Relaxed structures: Si0.96875Ge0.03125/Si0.875Ge0.125 on Si0.5Ge0.5(110)

Each layer is strained to the substrate's lattice, and an alloy is one quasirandom cell.

Bulk Si0.96875Ge0.03125, strained in its (110) plane (Si0.96875Ge0.03125), relaxed in r2SCAN+rVV10:
{"group": "Pmm2", "cell": {"a": 7.626, "b": 7.836, "c": 11.082}, "sites": [["Ge", "1c", 0.5, 0, 0.6261], ["Si", "1a", 0, 0, 0.1257], ["Si", "1a", 0, 0, 0.6255], ["Si", "1b", 0, 0.5, 0.1259], ["Si", "1b", 0, 0.5, 0.6258], ["Si", "1c", 0.5, 0, 0.1257], ["Si", "1d", 0.5, 0.5, 0.1258], ["Si", "1d", 0.5, 0.5, 0.6259], ["Si", "2e", 0.247, 0, 0.4975], ["Si", "2e", 0.25, 0, 0.9992], ["Si", "2f", 0.2494, 0.5, 0.9997], ["Si", "2f", 0.2499, 0.5, 0.4993], ["Si", "2g", 0, 0.25, 0.7491], ["Si", "2g", 0, 0.2504, 0.2488], ["Si", "2h", 0.5, 0.25, 0.2492], ["Si", "2h", 0.5, 0.2532, 0.7511], ["Si", "4i", 0.2495, 0.2505, 0.8762], ["Si", "4i", 0.2496, 0.2503, 0.3753]]}

Bulk Si0.875Ge0.125, strained in its (110) plane (4 Ge and 28 Si atoms), relaxed in r2SCAN+rVV10:
32
Lattice="7.8362 0 0 0 11.082 0 0 0 7.6599" pbc="T T T"
Si 1.962 4.149 0.965
Si 5.874 4.159 0.961
Si -0.001 5.502 0.986
Si 3.918 5.523 0.962
Si 1.963 9.706 0.962
Si 5.874 9.73 0.985
Si 0 11.073 0.961
Si 3.919 11.079 0.965
Si 1.962 2.737 2.849
Si 1.959 8.283 2.849
Si 3.922 1.399 2.865
Si 7.833 1.397 2.865
Si 5.874 2.765 2.868
Si 3.924 6.935 2.865
Si 7.829 6.933 2.865
Si 5.877 8.311 2.868
Si 3.94 0.024 4.78
Si 7.815 0.018 4.784
Ge 1.962 4.154 4.779
Si 5.873 4.159 4.784
Si 3.938 5.549 4.783
Si 7.815 5.529 4.76
Ge 1.963 9.711 4.783
Si 5.874 9.731 4.76
Si 3.925 1.393 6.71
Si 7.829 1.393 6.71
Si 1.959 2.743 6.725
Si 5.877 2.769 6.707
Ge 0.019 6.914 6.71
Si 3.9 6.914 6.71
Si 1.984 8.304 6.726
Ge 5.851 8.33 6.707

A superlattice of the two layers (10 Ge and 118 Si atoms), relaxed in r2SCAN:
128
Lattice="7.8362 0 0 0 11.082 0 0 0 30.5719" pbc="T T T"
Si 3.917 0.003 0.966
Si 1.963 4.147 0.969
Si 5.873 4.157 0.961
Si 0.002 5.501 0.989
Si 3.915 5.523 0.951
Si 1.965 9.708 0.963
Si 5.873 9.731 0.994
Si 0.002 11.074 0.955
Si 0.003 1.394 2.858
Si 3.915 1.394 2.875
Si 1.959 2.756 2.875
Si 5.877 2.753 2.863
Si 0.001 6.932 2.869
Si 3.917 6.932 2.851
Si 1.959 8.301 2.866
Si 5.877 8.299 2.871
Si 3.919 5.511 4.738
Si 1.955 4.161 4.772
Si 5.881 4.158 4.765
Si -0.001 5.534 4.776
Si 1.954 9.709 4.769
Si 5.882 9.707 4.772
Si -0.001 11.079 4.763
Si 3.918 11.068 4.774
Si 0 1.393 6.675
Si 3.918 1.392 6.677
Si 1.96 2.761 6.678
Si 5.877 2.761 6.675
Si -0.001 6.935 6.682
Ge 3.918 6.936 6.671
Si 1.933 8.322 6.678
Si 5.903 8.323 6.681
Si 1.956 4.158 8.587
Si 5.88 4.158 8.586
Si 0 5.531 8.586
Si 3.918 5.512 8.604
Si 1.955 9.709 8.587
Si 5.881 9.71 8.589
Si 0 11.078 8.586
Si 3.918 11.072 8.583
Si 0 1.394 10.489
Si 3.918 1.392 10.489
Si 1.956 2.755 10.488
Si 5.88 2.756 10.489
Si 0 6.933 10.489
Si 3.918 6.932 10.489
Si 1.958 8.3 10.488
Si 5.878 8.301 10.489
Si 1.956 4.158 12.388
Si 5.88 4.157 12.393
Si 0 5.531 12.393
Si 3.918 5.511 12.374
Si 1.955 9.71 12.388
Si 5.881 9.71 12.39
Si 0 11.079 12.392
Si 3.918 11.073 12.395
Si 0.001 1.394 14.304
Si 3.917 1.392 14.301
Si 1.96 2.763 14.297
Si 5.877 2.759 14.303
Si 0.001 6.935 14.297
Ge 3.917 6.937 14.306
Si 1.933 8.325 14.298
Si 5.903 8.321 14.297
Si 1.955 4.161 16.205
Si 5.881 4.16 16.209
Si 3.921 5.511 16.24
Si 7.834 5.533 16.203
Si 1.954 9.709 16.209
Si 5.882 9.71 16.202
Si 3.92 11.068 16.205
Si 7.834 11.078 16.216
Si 3.925 1.397 18.102
Si 7.83 1.398 18.119
Si 1.959 2.737 18.085
Si 5.877 2.769 18.117
Si 3.926 6.935 18.125
Si 7.828 6.935 18.107
Si 1.959 8.283 18.094
Si 5.877 8.314 18.108
Si 3.94 0.03 20.024
Si 7.815 0.02 20.035
Ge 1.963 4.151 20.022
Si 5.872 4.16 20.034
Si 7.815 5.527 20.001
Si 3.938 5.55 20.039
Ge 1.965 9.713 20.028
Si 5.873 9.735 20.001
Ge 5.85 8.332 21.95
Si 3.925 1.395 21.958
Si 7.829 1.393 21.96
Si 1.959 2.744 21.973
Si 5.878 2.77 21.957
Ge 0.02 6.914 21.953
Si 3.9 6.914 21.963
Si 1.985 8.307 21.973
Si 1.962 4.15 23.874
Si 5.874 4.16 23.87
Si 0 5.504 23.892
Si 3.918 5.524 23.873
Si 1.963 9.707 23.871
Si 5.874 9.731 23.892
Si 0 11.075 23.87
Si 3.919 11.08 23.873
Si 3.922 1.4 25.774
Si 7.833 1.398 25.774
Si 1.962 2.739 25.759
Si 5.874 2.766 25.776
Si 3.924 6.935 25.774
Si 7.83 6.934 25.773
Si 1.96 8.285 25.759
Si 5.877 8.312 25.776
Si 3.94 0.026 27.689
Si 7.815 0.02 27.692
Ge 1.962 4.154 27.693
Si 5.874 4.16 27.692
Si 7.814 5.531 27.67
Si 3.939 5.55 27.689
Ge 1.963 9.711 27.696
Si 5.874 9.732 27.669
Si 3.927 1.394 29.62
Si 7.827 1.393 29.617
Si 1.959 2.741 29.64
Si 5.878 2.772 29.616
Ge 0.018 6.914 29.624
Si 3.901 6.913 29.614
Si 1.985 8.304 29.64
Ge 5.849 8.334 29.621
